Relaxed structures: F-43m ZnTe(111)B on P-3m1 SrMg2As2(0001)

4 cells of ZnTe(111)B on 4 of SrMg2As2(0001), with [01-1] along [11-20]; the film is strained by +2.3% and +2.3% in the plane and −1.2% along its normal. The learned potential PET-MAD placed the film on the substrate, for up to three pairs of terminations. DFT then relaxed up to 6 Å on each side of the interface, with the rest of the substrate held and the rest of the film rigid, and the same atoms of each slab alone.

The interface (24 As, 24 Mg, 12 Sr, 28 Te and 28 Zn atoms), relaxed in r2SCAN+rVV10:
116
Lattice="8.804 0 0 -4.402 7.6245 0 0 0 57.6" pbc="T T F"
Mg 2.197 1.274 6.841
Mg 6.599 1.274 6.841
Mg -0.004 5.087 6.841
Mg 4.398 5.087 6.841
As -0.003 2.544 7.427
As 4.399 2.544 7.427
As -2.204 6.356 7.427
As 2.198 6.356 7.427
Sr 0.001 0.004 9.438
Sr 4.403 0.004 9.438
Sr -2.2 3.816 9.438
Sr 2.202 3.816 9.438
As 2.201 1.271 11.357
As 6.603 1.271 11.357
As 0 5.083 11.357
As 4.402 5.083 11.357
Mg 0 2.542 12.164
Mg 4.402 2.542 12.164
Mg -2.201 6.354 12.164
Mg 2.201 6.354 12.164
Mg 2.201 1.271 14.062
Mg 6.603 1.271 14.062
Mg 0 5.083 14.062
Mg 4.402 5.083 14.062
As 0 2.542 14.869
As 4.402 2.542 14.869
As -2.201 6.354 14.869
As 2.201 6.354 14.869
Sr 0 0 16.807
Sr 4.402 0 16.807
Sr -2.201 3.812 16.807
Sr 2.201 3.812 16.807
As 2.201 1.271 18.746
As 6.603 1.271 18.746
As 0 5.083 18.746
As 4.402 5.083 18.746
Mg 0 2.542 19.552
Mg 4.402 2.542 19.552
Mg -2.201 6.354 19.552
Mg 2.201 6.354 19.552
Mg 2.201 1.271 21.451
Mg 6.603 1.271 21.451
Mg 0 5.083 21.451
Mg 4.402 5.083 21.451
As 4.402 2.541 22.242
As -0.001 2.552 22.261
As -2.192 6.348 22.262
As 2.191 6.348 22.261
Sr 4.401 0.05 24.195
Sr 2.244 3.786 24.197
Sr 6.558 3.786 24.195
Sr 4.4 7.624 24.164
As 2.215 1.28 26.109
As 6.583 1.279 26.104
As 4.399 5.063 26.11
As -0.003 5.082 26.188
Mg -0.004 2.377 26.897
Mg 4.401 2.54 26.949
Mg -2.346 6.435 26.895
Mg 2.338 6.435 26.898
Zn -0.011 5.081 28.512
Te 4.39 2.54 29.844
Te -0.01 2.593 29.88
Te -2.159 6.322 29.88
Te 2.146 6.326 29.88
Zn 4.399 7.618 30.695
Zn 4.398 0.08 30.785
Zn 2.26 3.77 30.783
Zn 6.524 3.764 30.785
Te 8.789 0 33.341
Te 4.387 0.001 33.414
Te 2.186 3.812 33.413
Te 6.587 3.812 33.414
Zn 2.187 1.271 34.215
Zn 6.589 1.271 34.215
Zn -0.014 5.083 34.215
Zn 4.388 5.083 34.215
Te 2.187 1.271 36.855
Te 6.588 1.271 36.855
Te -0.015 5.083 36.855
Te 4.388 5.083 36.855
Zn -0.014 2.541 37.686
Zn 4.388 2.541 37.686
Zn -2.215 6.353 37.686
Zn 2.187 6.353 37.686
Te -0.014 2.541 40.326
Te 4.388 2.541 40.326
Te -2.216 6.354 40.326
Te 2.187 6.354 40.326
Zn 4.388 0 41.157
Zn 8.79 0 41.157
Zn 2.187 3.812 41.157
Zn 6.589 3.812 41.157
Te 4.387 0 43.797
Te 8.789 0 43.797
Te 2.186 3.812 43.797
Te 6.588 3.812 43.797
Zn 2.187 1.271 44.628
Zn 6.589 1.271 44.628
Zn -0.014 5.083 44.628
Zn 4.388 5.083 44.628
Te 2.185 1.274 47.279
Te 6.587 1.278 47.259
Te -0.02 5.084 47.259
Te 4.388 5.084 47.259
Zn -0.023 2.55 48.131
Zn 4.393 2.55 48.131
Zn -2.218 6.35 48.133
Zn 2.185 6.358 48.054
Te 2.183 6.356 50.734
Zn 0.142 0.091 50.812
Zn 4.223 0.09 50.808
Te -0.184 2.638 50.784
Te 4.547 2.637 50.785
Zn 2.182 3.635 50.811
Te -2.22 6.159 50.786

The strained slab of F-43m ZnTe(111)B alone (28 Te and 28 Zn atoms), relaxed in r2SCAN+rVV10:
56
Lattice="8.804 0 0 -4.402 7.6245 0 0 0 34.56" pbc="T T F"
Te 4.396 2.531 6.675
Te -0.005 2.505 6.808
Te -2.246 6.367 6.81
Te 2.216 6.357 6.811
Zn -0.011 5.075 7.321
Zn 4.397 0.18 7.787
Zn 2.361 3.706 7.784
Zn 6.435 3.703 7.785
Zn 4.398 7.614 7.954
Te 4.387 0.002 10.442
Te 2.194 3.802 10.439
Te 6.582 3.803 10.441
Te 4.386 7.619 10.532
Zn 2.188 1.264 11.287
Zn 6.59 1.264 11.287
Zn -0.013 5.076 11.287
Zn 4.389 5.076 11.287
Te 2.188 1.264 13.927
Te 6.59 1.264 13.927
Te -0.014 5.076 13.927
Te 4.388 5.076 13.927
Zn -0.013 2.535 14.758
Zn 4.389 2.535 14.758
Zn -2.214 6.347 14.758
Zn 2.188 6.347 14.758
Te -0.014 2.535 17.398
Te 4.388 2.535 17.398
Te -2.214 6.347 17.398
Te 2.188 6.347 17.398
Zn 2.188 3.805 18.229
Zn 6.59 3.805 18.229
Zn -0.013 7.618 18.229
Zn 4.389 7.618 18.229
Te 2.188 3.806 20.869
Te 6.59 3.806 20.869
Te -0.014 7.618 20.869
Te 4.389 7.618 20.869
Zn 2.188 1.264 21.7
Zn 6.59 1.264 21.7
Zn -0.013 5.076 21.7
Zn 4.389 5.076 21.7
Te 6.588 1.271 24.331
Te -0.019 5.078 24.331
Te 4.389 5.077 24.331
Te 2.186 1.268 24.351
Zn 2.186 6.352 25.127
Zn -0.022 2.544 25.204
Zn 4.394 2.544 25.203
Zn -2.217 6.344 25.205
Te 2.184 6.35 27.807
Zn 0.143 0.085 27.884
Zn 4.224 0.084 27.881
Te -0.183 2.631 27.856
Te 4.548 2.631 27.857
Zn 2.183 3.629 27.883
Te -2.219 6.153 27.859

The interface (24 As, 24 Mg, 12 Sr, 28 Te and 28 Zn atoms), relaxed in r2SCAN+rVV10:
116
Lattice="8.804 0 0 -4.402 7.6245 0 0 0 61.44" pbc="T T F"
Mg 2.197 1.274 6.863
Mg 6.599 1.274 6.863
Mg -0.004 5.087 6.863
Mg 4.398 5.087 6.863
As -0.003 2.544 7.449
As 4.399 2.544 7.449
As -2.204 6.356 7.449
As 2.198 6.356 7.449
Sr 0.001 0.004 9.46
Sr 4.403 0.004 9.46
Sr -2.2 3.816 9.46
Sr 2.202 3.816 9.46
As 2.201 1.271 11.379
As 6.603 1.271 11.379
As 0 5.083 11.379
As 4.402 5.083 11.379
Mg 0 2.542 12.186
Mg 4.402 2.542 12.186
Mg -2.201 6.354 12.186
Mg 2.201 6.354 12.186
Mg 2.201 1.271 14.085
Mg 6.603 1.271 14.085
Mg 0 5.083 14.085
Mg 4.402 5.083 14.085
As 0 2.542 14.891
As 4.402 2.542 14.891
As -2.201 6.354 14.891
As 2.201 6.354 14.891
Sr 0 0 16.829
Sr 4.402 0 16.829
Sr -2.201 3.812 16.829
Sr 2.201 3.812 16.829
As 2.201 1.271 18.768
As 6.603 1.271 18.768
As 0 5.083 18.768
As 4.402 5.083 18.768
Mg 0 2.542 19.575
Mg 4.402 2.542 19.575
Mg -2.201 6.354 19.575
Mg 2.201 6.354 19.575
Mg 2.201 1.271 21.473
Mg 6.603 1.271 21.473
Mg 0 5.083 21.473
Mg 4.402 5.083 21.473
As 0.004 2.543 22.274
As 4.4 2.542 22.274
As 2.201 6.35 22.274
As -2.2 6.353 22.272
Sr 4.408 0.003 24.22
Sr 8.8 0.002 24.219
Sr 2.203 3.811 24.244
Sr 6.604 3.806 24.22
As 6.602 1.272 26.149
As 2.2 1.268 26.212
As -0.003 5.085 26.221
As 4.404 5.085 26.211
Mg -2.202 6.354 26.798
Mg -0.019 2.527 26.862
Mg 4.423 2.53 26.863
Mg 2.205 6.378 26.862
Te 0.057 2.582 29.831
Te 4.348 2.584 29.839
Te 2.202 6.299 29.832
Zn 2.2 3.823 30.844
Zn 4.895 0.291 30.892
Zn 8.305 0.298 30.895
Zn 6.607 3.256 30.892
Te 4.393 0 33.45
Te -4.385 7.623 33.449
Te -2.198 3.833 33.45
Te 2.204 3.819 33.472
Zn 2.207 1.297 34.279
Zn 6.61 1.275 34.29
Zn 0.023 5.079 34.279
Zn 4.389 5.078 34.279
Te 2.196 1.28 36.927
Te 6.598 1.28 36.927
Te -0.005 5.093 36.927
Te 4.397 5.093 36.927
Zn -0.005 2.551 37.758
Zn 4.397 2.551 37.758
Zn -2.206 6.363 37.758
Zn 2.196 6.363 37.758
Te -0.005 2.551 40.398
Te 4.397 2.551 40.398
Te -2.206 6.363 40.398
Te 2.196 6.363 40.398
Zn -0.005 0.009 41.229
Zn 4.397 0.009 41.229
Zn -2.206 3.822 41.229
Zn 2.196 3.822 41.229
Te -0.005 0.009 43.869
Te 4.397 0.009 43.869
Te -2.206 3.822 43.869
Te 2.196 3.822 43.869
Zn 2.196 1.28 44.7
Zn 6.598 1.28 44.7
Zn -0.005 5.092 44.7
Zn 4.397 5.092 44.7
Te 2.196 1.28 47.34
Te 6.598 1.28 47.34
Te -0.005 5.093 47.34
Te 4.397 5.093 47.34
Zn -0.004 2.546 48.139
Zn 4.398 2.553 48.108
Zn -2.212 6.368 48.134
Zn 2.202 6.368 48.125
Te 0.001 2.424 50.837
Te -2.309 6.426 50.831
Te 2.299 6.425 50.808
Te 4.404 2.558 50.852
Zn -2.116 3.873 51.039
Zn 2.121 3.873 51.03
Zn -0.001 7.545 51.029
Zn 8.793 0.003 52.217
Te 4.236 7.552 54.618

The strained slab of F-43m ZnTe(111)B alone (28 Te and 28 Zn atoms), relaxed in r2SCAN+rVV10:
56
Lattice="8.804 0 0 -4.402 7.6245 0 0 0 38.4" pbc="T T F"
Te 0.055 2.576 6.795
Te 4.361 2.58 6.794
Te 2.211 6.313 6.794
Zn 2.21 3.823 7.847
Zn 4.954 0.324 7.904
Zn 8.269 0.324 7.908
Zn 6.612 3.194 7.903
Te 0.018 0 10.455
Te 4.391 0.001 10.451
Te -2.198 3.838 10.452
Te 2.205 3.821 10.477
Zn 2.207 1.304 11.279
Zn 6.608 1.278 11.293
Zn 0.027 5.078 11.279
Zn 4.386 5.077 11.279
Te 2.201 1.276 13.925
Te 6.603 1.276 13.925
Te 0 5.089 13.925
Te 4.402 5.089 13.925
Zn 0.001 2.547 14.756
Zn 4.403 2.547 14.756
Zn -2.2 6.359 14.756
Zn 2.202 6.359 14.756
Te 0 2.547 17.397
Te 4.402 2.547 17.397
Te -2.201 6.359 17.397
Te 2.201 6.359 17.397
Zn 0.001 0.006 18.227
Zn 4.403 0.006 18.227
Zn -2.2 3.818 18.227
Zn 2.202 3.818 18.227
Te 0 0.006 20.868
Te 4.402 0.006 20.868
Te -2.201 3.818 20.868
Te 2.201 3.818 20.868
Zn 2.202 1.276 21.699
Zn 6.604 1.276 21.699
Zn 0.001 5.088 21.699
Zn 4.403 5.088 21.699
Te 2.201 1.276 24.339
Te 6.603 1.276 24.339
Te 0 5.089 24.339
Te 4.402 5.089 24.339
Zn 0.001 2.542 25.137
Zn 4.403 2.549 25.107
Zn -2.206 6.364 25.133
Zn 2.207 6.364 25.123
Te 0.006 2.421 27.836
Te -2.303 6.423 27.83
Te 2.305 6.421 27.806
Te 4.409 2.554 27.851
Zn -2.11 3.869 28.038
Zn 2.126 3.869 28.029
Zn 0.005 7.541 28.027
Zn 4.397 7.624 29.215
Te 4.241 7.548 31.616
